Relaxed structures from a DFT study of these cases:
- a 2-atom Au cluster on bare TiC(100)
- a single Au adatom on bare TiC(100)
- a 3-atom Au cluster on bare TiC(100)
- a 4-atom Au cluster on bare TiC(100)
- a 5-atom Au cluster on bare TiC(100)
- a 6-atom Au cluster on bare TiC(100)

They can include metastable forms and reference structures, such as a clean host or a free molecule. Learned potentials proposed many of the starting structures, and made any amorphous part.

A slab (Au5C52Ti52), relaxed in r2SCAN+rVV10 with the first 52 atoms held:
109
Lattice="11.0156 0 0 0 11.0156 0 0 0 25" pbc="T T F"
C 0 0 2
Ti 2.118 0.424 2
C 4.237 0.847 2
Ti 6.355 1.271 2
C 8.474 1.695 2
Ti 10.592 2.118 2
C 1.695 2.542 2
Ti 3.813 2.966 2
C 5.932 3.389 2
Ti 8.05 3.813 2
C 10.168 4.237 2
Ti 1.271 4.66 2
C 3.389 5.084 2
Ti 5.508 5.508 2
C 7.626 5.932 2
Ti 9.745 6.355 2
C 0.847 6.779 2
Ti 2.966 7.202 2
C 5.084 7.626 2
Ti 7.202 8.05 2
C 9.321 8.474 2
Ti 0.424 8.897 2
C 2.542 9.321 2
Ti 4.66 9.745 2
C 6.779 10.168 2
Ti 8.897 10.592 2
Ti 0 0 4.16
C 2.118 0.424 4.16
Ti 4.237 0.847 4.16
C 6.355 1.271 4.16
Ti 8.474 1.695 4.16
C 10.592 2.118 4.16
Ti 1.695 2.542 4.16
C 3.813 2.966 4.16
Ti 5.932 3.389 4.16
C 8.05 3.813 4.16
Ti 10.168 4.237 4.16
C 1.271 4.66 4.16
Ti 3.389 5.084 4.16
C 5.508 5.508 4.16
Ti 7.626 5.932 4.16
C 9.745 6.355 4.16
Ti 0.847 6.779 4.16
C 2.966 7.202 4.16
Ti 5.084 7.626 4.16
C 7.202 8.05 4.16
Ti 9.321 8.474 4.16
C 0.424 8.897 4.16
Ti 2.542 9.321 4.16
C 4.66 9.745 4.16
Ti 6.779 10.168 4.16
C 8.897 10.592 4.16
C 0.011 0.011 6.312
Ti 2.125 0.428 6.292
C 4.243 0.85 6.326
Ti 6.351 1.27 6.298
C 8.473 1.703 6.313
Ti 10.593 2.124 6.292
C 1.69 2.546 6.33
Ti 3.815 2.967 6.298
C 5.928 3.387 6.328
Ti 8.049 3.817 6.304
C 10.168 4.234 6.346
Ti 1.268 4.657 6.306
C 3.391 5.084 6.319
Ti 5.503 5.506 6.293
C 7.629 5.934 6.329
Ti 9.739 6.363 6.304
C 0.844 6.778 6.337
Ti 2.971 7.199 6.293
C 5.081 7.621 6.313
Ti 7.197 8.04 6.286
C 9.324 8.462 6.303
Ti 0.43 8.892 6.301
C 2.548 9.32 6.317
Ti 4.662 9.744 6.29
C 6.769 10.172 6.309
Ti 8.895 10.604 6.291
Ti 0.036 0.008 8.376
Ti 4.225 0.847 8.409
Ti 8.456 1.718 8.392
Ti 1.72 2.549 8.414
Ti 5.917 3.408 8.409
Ti 10.166 4.248 8.433
Ti 3.392 5.085 8.399
Ti 7.603 5.923 8.418
Ti 0.88 6.755 8.414
Ti 5.081 7.623 8.393
Ti 9.283 8.517 8.377
Ti 2.577 9.324 8.397
Ti 6.768 10.132 8.384
C 8.894 10.555 8.385
C 2.14 0.434 8.486
C 3.807 2.973 8.507
C 8.037 3.816 8.487
C 1.281 4.667 8.504
C 5.507 5.506 8.505
C 2.973 7.194 8.502
C 7.17 8.06 8.464
C 0.485 8.91 8.454
C 4.66 9.736 8.493
C 6.326 1.284 8.563
C 10.611 2.12 8.612
C 9.736 6.33 8.593
Au 0.178 9.123 10.502
Au 7.154 0.805 10.585
Au 9.909 1.227 10.581
Au 9.214 7.257 10.668
Au 8.819 9.876 11.506

A slab (Au5C52Ti52), relaxed in r2SCAN+rVV10 with the first 52 atoms held:
109
Lattice="11.0156 0 0 0 11.0156 0 0 0 25" pbc="T T F"
C 0 0 2
Ti 2.118 0.424 2
C 4.237 0.847 2
Ti 6.355 1.271 2
C 8.474 1.695 2
Ti 10.592 2.118 2
C 1.695 2.542 2
Ti 3.813 2.966 2
C 5.932 3.389 2
Ti 8.05 3.813 2
C 10.168 4.237 2
Ti 1.271 4.66 2
C 3.389 5.084 2
Ti 5.508 5.508 2
C 7.626 5.932 2
Ti 9.745 6.355 2
C 0.847 6.779 2
Ti 2.966 7.202 2
C 5.084 7.626 2
Ti 7.202 8.05 2
C 9.321 8.474 2
Ti 0.424 8.897 2
C 2.542 9.321 2
Ti 4.66 9.745 2
C 6.779 10.168 2
Ti 8.897 10.592 2
Ti 0 0 4.16
C 2.118 0.424 4.16
Ti 4.237 0.847 4.16
C 6.355 1.271 4.16
Ti 8.474 1.695 4.16
C 10.592 2.118 4.16
Ti 1.695 2.542 4.16
C 3.813 2.966 4.16
Ti 5.932 3.389 4.16
C 8.05 3.813 4.16
Ti 10.168 4.237 4.16
C 1.271 4.66 4.16
Ti 3.389 5.084 4.16
C 5.508 5.508 4.16
Ti 7.626 5.932 4.16
C 9.745 6.355 4.16
Ti 0.847 6.779 4.16
C 2.966 7.202 4.16
Ti 5.084 7.626 4.16
C 7.202 8.05 4.16
Ti 9.321 8.474 4.16
C 0.424 8.897 4.16
Ti 2.542 9.321 4.16
C 4.66 9.745 4.16
Ti 6.779 10.168 4.16
C 8.897 10.592 4.16
Ti 2.114 0.419 6.312
C 4.237 0.843 6.329
Ti 6.363 1.266 6.289
C 8.475 1.694 6.316
Ti 10.587 2.117 6.292
C 1.691 2.54 6.328
Ti 3.813 2.966 6.32
C 5.936 3.391 6.328
Ti 8.055 3.814 6.292
C 10.167 4.238 6.316
Ti 1.263 4.666 6.289
C 3.389 5.088 6.329
Ti 5.513 5.512 6.312
C 7.628 5.935 6.323
Ti 9.745 6.357 6.291
C 0.844 6.778 6.316
Ti 2.964 7.205 6.292
C 5.086 7.629 6.324
Ti 7.207 8.052 6.293
C 9.321 8.474 6.315
Ti 0.419 8.895 6.293
C 2.54 9.318 6.324
Ti 4.662 9.742 6.292
C 6.782 10.169 6.316
Ti 8.896 10.59 6.291
C 11.014 11.013 6.323
Ti 4.272 0.816 8.399
Ti 8.479 1.692 8.395
Ti 1.649 2.561 8.399
Ti 5.977 3.37 8.399
Ti 10.163 4.24 8.395
Ti 3.355 5.115 8.399
Ti 7.655 5.946 8.403
Ti 0.836 6.782 8.396
Ti 5.092 7.654 8.402
Ti 9.321 8.474 8.396
Ti 2.534 9.293 8.402
Ti 6.79 10.164 8.396
Ti 10.987 11.001 8.403
C 2.092 0.385 8.479
C 6.363 1.269 8.495
C 10.582 2.121 8.494
C 3.813 2.966 8.454
C 8.059 3.81 8.494
C 1.263 4.663 8.495
C 5.534 5.546 8.479
C 9.744 6.356 8.498
C 2.956 7.206 8.493
C 7.213 8.063 8.498
C 0.413 8.884 8.498
C 4.67 9.741 8.493
C 8.898 10.591 8.498
Au 2.256 0.631 10.547
Au 3.813 2.966 10.527
Au 5.37 5.301 10.546
Au 3.018 1.777 12.775
Au 4.612 4.152 12.775

A slab (Au5C52Ti52), relaxed in r2SCAN+rVV10 with the first 52 atoms held:
109
Lattice="11.0156 0 0 0 11.0156 0 0 0 25" pbc="T T F"
C 0 0 2
Ti 2.118 0.424 2
C 4.237 0.847 2
Ti 6.355 1.271 2
C 8.474 1.695 2
Ti 10.592 2.118 2
C 1.695 2.542 2
Ti 3.813 2.966 2
C 5.932 3.389 2
Ti 8.05 3.813 2
C 10.168 4.237 2
Ti 1.271 4.66 2
C 3.389 5.084 2
Ti 5.508 5.508 2
C 7.626 5.932 2
Ti 9.745 6.355 2
C 0.847 6.779 2
Ti 2.966 7.202 2
C 5.084 7.626 2
Ti 7.202 8.05 2
C 9.321 8.474 2
Ti 0.424 8.897 2
C 2.542 9.321 2
Ti 4.66 9.745 2
C 6.779 10.168 2
Ti 8.897 10.592 2
Ti 0 0 4.16
C 2.118 0.424 4.16
Ti 4.237 0.847 4.16
C 6.355 1.271 4.16
Ti 8.474 1.695 4.16
C 10.592 2.118 4.16
Ti 1.695 2.542 4.16
C 3.813 2.966 4.16
Ti 5.932 3.389 4.16
C 8.05 3.813 4.16
Ti 10.168 4.237 4.16
C 1.271 4.66 4.16
Ti 3.389 5.084 4.16
C 5.508 5.508 4.16
Ti 7.626 5.932 4.16
C 9.745 6.355 4.16
Ti 0.847 6.779 4.16
C 2.966 7.202 4.16
Ti 5.084 7.626 4.16
C 7.202 8.05 4.16
Ti 9.321 8.474 4.16
C 0.424 8.897 4.16
Ti 2.542 9.321 4.16
C 4.66 9.745 4.16
Ti 6.779 10.168 4.16
C 8.897 10.592 4.16
Ti 2.12 0.416 6.293
C 4.24 0.846 6.329
Ti 6.354 1.27 6.308
C 8.472 1.691 6.313
Ti 10.594 2.116 6.313
C 1.696 2.542 6.335
Ti 3.816 2.966 6.3
C 5.93 3.388 6.327
Ti 8.043 3.814 6.294
C 10.169 4.241 6.322
Ti 1.273 4.663 6.313
C 3.388 5.086 6.327
Ti 5.508 5.514 6.291
C 7.621 5.937 6.312
Ti 9.743 6.364 6.288
C 0.849 6.78 6.325
Ti 2.968 7.204 6.295
C 5.083 7.626 6.317
Ti 7.2 8.047 6.291
C 9.321 8.471 6.313
Ti 0.425 8.896 6.29
C 2.544 9.321 6.317
Ti 4.661 9.743 6.296
C 6.776 10.168 6.325
Ti 8.894 10.587 6.293
C 0.003 11.011 6.322
Ti 4.22 0.834 8.406
Ti 8.48 1.677 8.389
Ti 1.728 2.513 8.413
Ti 5.923 3.419 8.408
Ti 10.121 4.282 8.384
Ti 3.413 5.099 8.405
Ti 7.622 5.941 8.389
Ti 0.849 6.809 8.404
Ti 5.083 7.63 8.397
Ti 9.316 8.472 8.39
Ti 2.549 9.316 8.396
Ti 6.779 10.136 8.403
Ti 0.003 10.975 8.397
C 2.126 0.415 8.503
C 6.335 1.256 8.516
C 10.597 2.09 8.459
C 3.815 2.966 8.502
C 8.05 3.844 8.468
C 1.292 4.693 8.496
C 5.507 5.51 8.499
C 9.735 6.364 8.49
C 2.973 7.214 8.502
C 7.199 8.05 8.498
C 0.426 8.895 8.496
C 4.659 9.736 8.502
C 8.901 10.566 8.482
Au 6.88 1.555 10.544
Au 10.269 2.214 10.498
Au 1.012 4.441 10.546
Au 8.477 2.36 12.412
Au 0.015 3.47 12.767

A slab (Au5C52Ti52), relaxed in RPBE with the first 52 atoms held:
109
Lattice="11.0156 0 0 0 11.0156 0 0 0 25" pbc="T T F"
C 0 0 2
Ti 2.118 0.424 2
C 4.237 0.847 2
Ti 6.355 1.271 2
C 8.474 1.695 2
Ti 10.592 2.118 2
C 1.695 2.542 2
Ti 3.813 2.966 2
C 5.932 3.389 2
Ti 8.05 3.813 2
C 10.168 4.237 2
Ti 1.271 4.66 2
C 3.389 5.084 2
Ti 5.508 5.508 2
C 7.626 5.932 2
Ti 9.745 6.355 2
C 0.847 6.779 2
Ti 2.966 7.202 2
C 5.084 7.626 2
Ti 7.202 8.05 2
C 9.321 8.474 2
Ti 0.424 8.897 2
C 2.542 9.321 2
Ti 4.66 9.745 2
C 6.779 10.168 2
Ti 8.897 10.592 2
Ti 0 0 4.16
C 2.118 0.424 4.16
Ti 4.237 0.847 4.16
C 6.355 1.271 4.16
Ti 8.474 1.695 4.16
C 10.592 2.118 4.16
Ti 1.695 2.542 4.16
C 3.813 2.966 4.16
Ti 5.932 3.389 4.16
C 8.05 3.813 4.16
Ti 10.168 4.237 4.16
C 1.271 4.66 4.16
Ti 3.389 5.084 4.16
C 5.508 5.508 4.16
Ti 7.626 5.932 4.16
C 9.745 6.355 4.16
Ti 0.847 6.779 4.16
C 2.966 7.202 4.16
Ti 5.084 7.626 4.16
C 7.202 8.05 4.16
Ti 9.321 8.474 4.16
C 0.424 8.897 4.16
Ti 2.542 9.321 4.16
C 4.66 9.745 4.16
Ti 6.779 10.168 4.16
C 8.897 10.592 4.16
Ti 2.123 0.426 6.331
C 4.233 0.841 6.349
Ti 6.358 1.269 6.321
C 8.476 1.697 6.346
Ti 10.592 2.118 6.319
C 1.692 2.54 6.346
Ti 3.811 2.968 6.321
C 5.935 3.396 6.349
Ti 8.046 3.811 6.331
Ti 1.263 4.666 6.311
C 3.389 5.09 6.348
Ti 5.506 5.504 6.332
Ti 9.746 6.355 6.318
C 0.844 6.778 6.342
Ti 2.966 7.203 6.322
Ti 7.202 8.049 6.323
C 9.325 8.474 6.342
Ti 0.422 8.898 6.318
Ti 4.662 9.749 6.332
C 6.779 10.162 6.348
Ti 8.905 10.587 6.311
C 0.003 0 6.351
C 10.166 4.237 6.351
C 7.624 5.927 6.367
C 5.084 7.626 6.364
C 2.544 9.326 6.367
Ti 8.495 1.667 8.443
Ti 1.673 2.57 8.443
Ti 3.352 5.092 8.447
Ti 0.84 6.782 8.444
Ti 9.328 8.47 8.444
Ti 6.816 10.16 8.447
Ti 4.257 0.879 8.472
C 6.372 1.258 8.498
C 3.796 2.978 8.498
Ti 5.911 3.358 8.472
Ti 10.181 4.239 8.457
Ti 7.654 5.963 8.46
Ti 5.084 7.626 8.473
Ti 2.514 9.289 8.46
Ti 11.002 11.014 8.457
C 2.077 0.422 8.623
C 10.592 2.118 8.553
C 8.091 3.814 8.623
C 1.265 4.665 8.565
C 5.493 5.543 8.632
C 9.748 6.362 8.57
C 2.942 7.207 8.565
C 7.226 8.046 8.565
C 0.42 8.89 8.57
C 4.675 9.709 8.632
C 8.903 10.587 8.565
Au 2.639 0.938 10.723
Au 7.529 3.298 10.723
Au 5.23 4.831 10.728
Au 4.938 10.421 10.728
Au 5.084 2.118 11.512

A slab (Au5C52Ti52), relaxed in PBEsol with the first 52 atoms held:
109
Lattice="11.0156 0 0 0 11.0156 0 0 0 25" pbc="T T F"
C 0 0 2
Ti 2.118 0.424 2
C 4.237 0.847 2
Ti 6.355 1.271 2
C 8.474 1.695 2
Ti 10.592 2.118 2
C 1.695 2.542 2
Ti 3.813 2.966 2
C 5.932 3.389 2
Ti 8.05 3.813 2
C 10.168 4.237 2
Ti 1.271 4.66 2
C 3.389 5.084 2
Ti 5.508 5.508 2
C 7.626 5.932 2
Ti 9.745 6.355 2
C 0.847 6.779 2
Ti 2.966 7.202 2
C 5.084 7.626 2
Ti 7.202 8.05 2
C 9.321 8.474 2
Ti 0.424 8.897 2
C 2.542 9.321 2
Ti 4.66 9.745 2
C 6.779 10.168 2
Ti 8.897 10.592 2
Ti 0 0 4.16
C 2.118 0.424 4.16
Ti 4.237 0.847 4.16
C 6.355 1.271 4.16
Ti 8.474 1.695 4.16
C 10.592 2.118 4.16
Ti 1.695 2.542 4.16
C 3.813 2.966 4.16
Ti 5.932 3.389 4.16
C 8.05 3.813 4.16
Ti 10.168 4.237 4.16
C 1.271 4.66 4.16
Ti 3.389 5.084 4.16
C 5.508 5.508 4.16
Ti 7.626 5.932 4.16
C 9.745 6.355 4.16
Ti 0.847 6.779 4.16
C 2.966 7.202 4.16
Ti 5.084 7.626 4.16
C 7.202 8.05 4.16
Ti 9.321 8.474 4.16
C 0.424 8.897 4.16
Ti 2.542 9.321 4.16
C 4.66 9.745 4.16
Ti 6.779 10.168 4.16
C 8.897 10.592 4.16
C 0.002 0 6.297
Ti 2.121 0.427 6.288
C 4.234 0.843 6.287
Ti 6.361 1.267 6.266
C 8.478 1.695 6.291
Ti 10.592 2.118 6.269
C 1.69 2.542 6.291
Ti 3.807 2.97 6.266
C 5.934 3.394 6.287
Ti 8.047 3.81 6.288
C 10.166 4.237 6.297
Ti 1.262 4.667 6.263
C 3.387 5.091 6.293
Ti 5.505 5.505 6.289
C 7.624 5.928 6.312
Ti 9.747 6.355 6.271
C 0.843 6.779 6.289
Ti 2.965 7.203 6.273
C 5.084 7.626 6.309
Ti 7.203 8.049 6.273
C 9.325 8.474 6.289
Ti 0.421 8.898 6.271
C 2.544 9.325 6.312
Ti 4.663 9.747 6.289
C 6.782 10.161 6.293
Ti 8.907 10.586 6.263
Ti 8.501 1.663 8.347
Ti 1.668 2.574 8.347
Ti 0.84 6.784 8.349
Ti 9.329 8.469 8.349
Ti 4.262 0.886 8.35
C 6.38 1.253 8.399
C 3.788 2.984 8.399
Ti 5.906 3.35 8.35
Ti 10.181 4.239 8.361
Ti 3.346 5.096 8.35
Ti 7.654 5.964 8.363
Ti 5.084 7.626 8.376
Ti 2.514 9.289 8.363
Ti 6.822 10.156 8.35
Ti 11.003 11.014 8.361
C 2.069 0.421 8.499
C 10.592 2.118 8.451
C 8.1 3.816 8.499
C 1.263 4.668 8.454
C 5.491 5.551 8.505
C 9.749 6.362 8.463
C 2.941 7.207 8.461
C 7.227 8.045 8.461
C 0.42 8.89 8.463
C 4.677 9.702 8.505
C 8.905 10.585 8.454
Au 2.683 0.952 10.495
Au 7.486 3.285 10.495
Au 5.235 4.786 10.499
Au 4.934 10.466 10.499
Au 5.084 2.118 11.139

A slab (Au5C52Ti52), relaxed in RPBE with the first 52 atoms held:
109
Lattice="11.0156 0 0 0 11.0156 0 0 0 25" pbc="T T F"
C 0 0 2
Ti 2.118 0.424 2
C 4.237 0.847 2
Ti 6.355 1.271 2
C 8.474 1.695 2
Ti 10.592 2.118 2
C 1.695 2.542 2
Ti 3.813 2.966 2
C 5.932 3.389 2
Ti 8.05 3.813 2
C 10.168 4.237 2
Ti 1.271 4.66 2
C 3.389 5.084 2
Ti 5.508 5.508 2
C 7.626 5.932 2
Ti 9.745 6.355 2
C 0.847 6.779 2
Ti 2.966 7.202 2
C 5.084 7.626 2
Ti 7.202 8.05 2
C 9.321 8.474 2
Ti 0.424 8.897 2
C 2.542 9.321 2
Ti 4.66 9.745 2
C 6.779 10.168 2
Ti 8.897 10.592 2
Ti 0 0 4.16
C 2.118 0.424 4.16
Ti 4.237 0.847 4.16
C 6.355 1.271 4.16
Ti 8.474 1.695 4.16
C 10.592 2.118 4.16
Ti 1.695 2.542 4.16
C 3.813 2.966 4.16
Ti 5.932 3.389 4.16
C 8.05 3.813 4.16
Ti 10.168 4.237 4.16
C 1.271 4.66 4.16
Ti 3.389 5.084 4.16
C 5.508 5.508 4.16
Ti 7.626 5.932 4.16
C 9.745 6.355 4.16
Ti 0.847 6.779 4.16
C 2.966 7.202 4.16
Ti 5.084 7.626 4.16
C 7.202 8.05 4.16
Ti 9.321 8.474 4.16
C 0.424 8.897 4.16
Ti 2.542 9.321 4.16
C 4.66 9.745 4.16
Ti 6.779 10.168 4.16
C 8.897 10.592 4.16
Ti 2.114 0.421 6.338
Ti 6.361 1.267 6.316
C 8.474 1.694 6.343
Ti 10.588 2.118 6.317
Ti 3.813 2.966 6.35
Ti 8.054 3.814 6.317
C 10.168 4.238 6.343
Ti 1.265 4.665 6.316
Ti 5.512 5.511 6.338
Ti 9.746 6.357 6.315
C 0.845 6.778 6.343
Ti 2.964 7.204 6.317
Ti 7.206 8.051 6.317
C 9.321 8.474 6.341
Ti 0.42 8.896 6.317
Ti 4.662 9.743 6.317
C 6.781 10.169 6.343
Ti 8.896 10.59 6.315
C 4.236 0.845 6.362
C 1.693 2.539 6.361
C 5.933 3.392 6.361
C 3.39 5.086 6.362
C 7.627 5.934 6.352
C 5.086 7.627 6.353
C 2.54 9.32 6.353
C -0.001 11.013 6.352
Ti 8.478 1.692 8.445
Ti 10.164 4.24 8.445
Ti 0.837 6.782 8.446
Ti 9.321 8.474 8.446
Ti 6.789 10.165 8.446
Ti 4.269 0.818 8.459
Ti 1.651 2.56 8.457
Ti 5.975 3.372 8.457
Ti 3.357 5.114 8.459
Ti 7.655 5.946 8.455
Ti 5.091 7.653 8.454
Ti 2.535 9.294 8.454
Ti 10.987 11.002 8.455
C 2.094 0.389 8.564
C 6.365 1.267 8.566
C 10.58 2.121 8.563
C 3.813 2.966 8.555
C 8.062 3.81 8.563
C 1.261 4.665 8.566
C 5.532 5.543 8.564
C 9.745 6.357 8.567
C 2.955 7.207 8.561
C 7.214 8.064 8.567
C 0.412 8.883 8.567
C 4.671 9.74 8.561
C 8.897 10.591 8.567
Au 2.232 0.591 10.677
Au 3.813 2.966 10.676
Au 5.396 5.343 10.676
Au 2.995 1.728 12.965
Au 4.643 4.198 12.964

A slab (Au5C52Ti52), relaxed in PBEsol with the first 52 atoms held:
109
Lattice="11.0156 0 0 0 11.0156 0 0 0 25" pbc="T T F"
C 0 0 2
Ti 2.118 0.424 2
C 4.237 0.847 2
Ti 6.355 1.271 2
C 8.474 1.695 2
Ti 10.592 2.118 2
C 1.695 2.542 2
Ti 3.813 2.966 2
C 5.932 3.389 2
Ti 8.05 3.813 2
C 10.168 4.237 2
Ti 1.271 4.66 2
C 3.389 5.084 2
Ti 5.508 5.508 2
C 7.626 5.932 2
Ti 9.745 6.355 2
C 0.847 6.779 2
Ti 2.966 7.202 2
C 5.084 7.626 2
Ti 7.202 8.05 2
C 9.321 8.474 2
Ti 0.424 8.897 2
C 2.542 9.321 2
Ti 4.66 9.745 2
C 6.779 10.168 2
Ti 8.897 10.592 2
Ti 0 0 4.16
C 2.118 0.424 4.16
Ti 4.237 0.847 4.16
C 6.355 1.271 4.16
Ti 8.474 1.695 4.16
C 10.592 2.118 4.16
Ti 1.695 2.542 4.16
C 3.813 2.966 4.16
Ti 5.932 3.389 4.16
C 8.05 3.813 4.16
Ti 10.168 4.237 4.16
C 1.271 4.66 4.16
Ti 3.389 5.084 4.16
C 5.508 5.508 4.16
Ti 7.626 5.932 4.16
C 9.745 6.355 4.16
Ti 0.847 6.779 4.16
C 2.966 7.202 4.16
Ti 5.084 7.626 4.16
C 7.202 8.05 4.16
Ti 9.321 8.474 4.16
C 0.424 8.897 4.16
Ti 2.542 9.321 4.16
C 4.66 9.745 4.16
Ti 6.779 10.168 4.16
C 8.897 10.592 4.16
Ti 2.114 0.42 6.29
C 4.237 0.843 6.303
Ti 6.363 1.265 6.267
C 8.475 1.694 6.29
Ti 10.587 2.118 6.27
C 1.69 2.54 6.303
Ti 3.813 2.966 6.296
C 5.936 3.391 6.302
Ti 8.055 3.814 6.27
C 10.167 4.238 6.29
Ti 1.263 4.666 6.267
C 3.389 5.088 6.304
Ti 5.513 5.512 6.29
C 7.628 5.934 6.298
Ti 9.746 6.357 6.269
C 0.845 6.779 6.29
Ti 2.964 7.205 6.27
C 5.086 7.628 6.3
Ti 7.207 8.051 6.271
C 9.321 8.474 6.289
Ti 0.419 8.896 6.271
C 2.54 9.319 6.299
Ti 4.662 9.742 6.27
C 6.782 10.168 6.29
Ti 8.896 10.59 6.269
C 11.014 11.013 6.298
Ti 8.479 1.692 8.349
Ti 10.163 4.24 8.349
C 2.091 0.384 8.442
Ti 4.272 0.816 8.357
Ti 1.649 2.561 8.355
C 3.813 2.966 8.415
Ti 5.977 3.37 8.355
Ti 3.354 5.115 8.357
C 5.535 5.547 8.442
Ti 7.655 5.946 8.36
Ti 0.837 6.783 8.35
Ti 5.091 7.653 8.359
Ti 9.321 8.474 8.35
Ti 2.535 9.294 8.359
Ti 6.789 10.164 8.35
Ti 10.987 11.001 8.36
C 6.364 1.268 8.457
C 10.581 2.121 8.457
C 8.061 3.81 8.457
C 1.262 4.664 8.457
C 9.745 6.357 8.459
C 2.956 7.206 8.455
C 7.213 8.064 8.461
C 0.413 8.884 8.462
C 4.671 9.741 8.455
C 8.897 10.591 8.459
Au 2.269 0.647 10.487
Au 3.813 2.965 10.47
Au 5.358 5.283 10.487
Au 3.028 1.79 12.717
Au 4.598 4.142 12.717

A slab (Au6C52Ti52), relaxed in r2SCAN+rVV10 with the first 52 atoms held:
110
Lattice="11.0156 0 0 0 11.0156 0 0 0 25" pbc="T T F"
C 0 0 2
Ti 2.118 0.424 2
C 4.237 0.847 2
Ti 6.355 1.271 2
C 8.474 1.695 2
Ti 10.592 2.118 2
C 1.695 2.542 2
Ti 3.813 2.966 2
C 5.932 3.389 2
Ti 8.05 3.813 2
C 10.168 4.237 2
Ti 1.271 4.66 2
C 3.389 5.084 2
Ti 5.508 5.508 2
C 7.626 5.932 2
Ti 9.745 6.355 2
C 0.847 6.779 2
Ti 2.966 7.202 2
C 5.084 7.626 2
Ti 7.202 8.05 2
C 9.321 8.474 2
Ti 0.424 8.897 2
C 2.542 9.321 2
Ti 4.66 9.745 2
C 6.779 10.168 2
Ti 8.897 10.592 2
Ti 0 0 4.16
C 2.118 0.424 4.16
Ti 4.237 0.847 4.16
C 6.355 1.271 4.16
Ti 8.474 1.695 4.16
C 10.592 2.118 4.16
Ti 1.695 2.542 4.16
C 3.813 2.966 4.16
Ti 5.932 3.389 4.16
C 8.05 3.813 4.16
Ti 10.168 4.237 4.16
C 1.271 4.66 4.16
Ti 3.389 5.084 4.16
C 5.508 5.508 4.16
Ti 7.626 5.932 4.16
C 9.745 6.355 4.16
Ti 0.847 6.779 4.16
C 2.966 7.202 4.16
Ti 5.084 7.626 4.16
C 7.202 8.05 4.16
Ti 9.321 8.474 4.16
C 0.424 8.897 4.16
Ti 2.542 9.321 4.16
C 4.66 9.745 4.16
Ti 6.779 10.168 4.16
C 8.897 10.592 4.16
C 11.013 -0.001 6.315
Ti 2.116 0.421 6.292
C 4.237 0.844 6.318
Ti 6.357 1.275 6.297
C 8.473 1.7 6.325
Ti 10.586 2.12 6.298
C 1.691 2.539 6.322
Ti 3.81 2.961 6.293
C 5.939 3.386 6.317
Ti 8.045 3.817 6.304
C 10.163 4.235 6.334
Ti 1.273 4.657 6.312
C 3.381 5.079 6.311
Ti 5.518 5.501 6.294
C 7.633 5.928 6.318
Ti 9.742 6.353 6.299
C 0.845 6.777 6.332
Ti 2.967 7.201 6.314
C 5.085 7.635 6.31
Ti 7.206 8.055 6.292
C 9.324 8.477 6.312
Ti 0.418 8.9 6.292
C 2.542 9.323 6.331
Ti 4.666 9.743 6.311
C 6.78 10.172 6.32
Ti 8.9 10.596 6.29
Ti 11.009 0 8.396
Ti 4.236 0.859 8.4
Ti 8.479 1.685 8.408
Ti 1.682 2.505 8.403
Ti 5.908 3.369 8.421
Ti 10.161 4.23 8.42
Ti 3.43 5.059 8.403
C 5.487 5.522 8.393
Ti 7.635 5.965 8.422
Ti 0.815 6.796 8.407
Ti 5.124 7.599 8.4
Ti 9.322 8.479 8.392
Ti 2.515 9.341 8.407
Ti 6.81 10.192 8.401
C 2.105 0.427 8.496
C 6.361 1.274 8.491
C 10.589 2.103 8.499
C 3.825 2.938 8.459
C 1.223 4.644 8.521
C 9.739 6.369 8.497
C 2.932 7.225 8.472
C 7.235 8.054 8.457
C 0.416 8.905 8.501
C 4.656 9.792 8.514
C 8.896 10.598 8.498
C 8.063 3.802 8.581
Au 7.179 4.394 10.633
Au 1.961 4.489 10.567
Au 3.338 6.953 10.562
Au 5.083 9.175 10.56
Au 4.517 4.534 11.315
Au 6.026 6.8 11.306
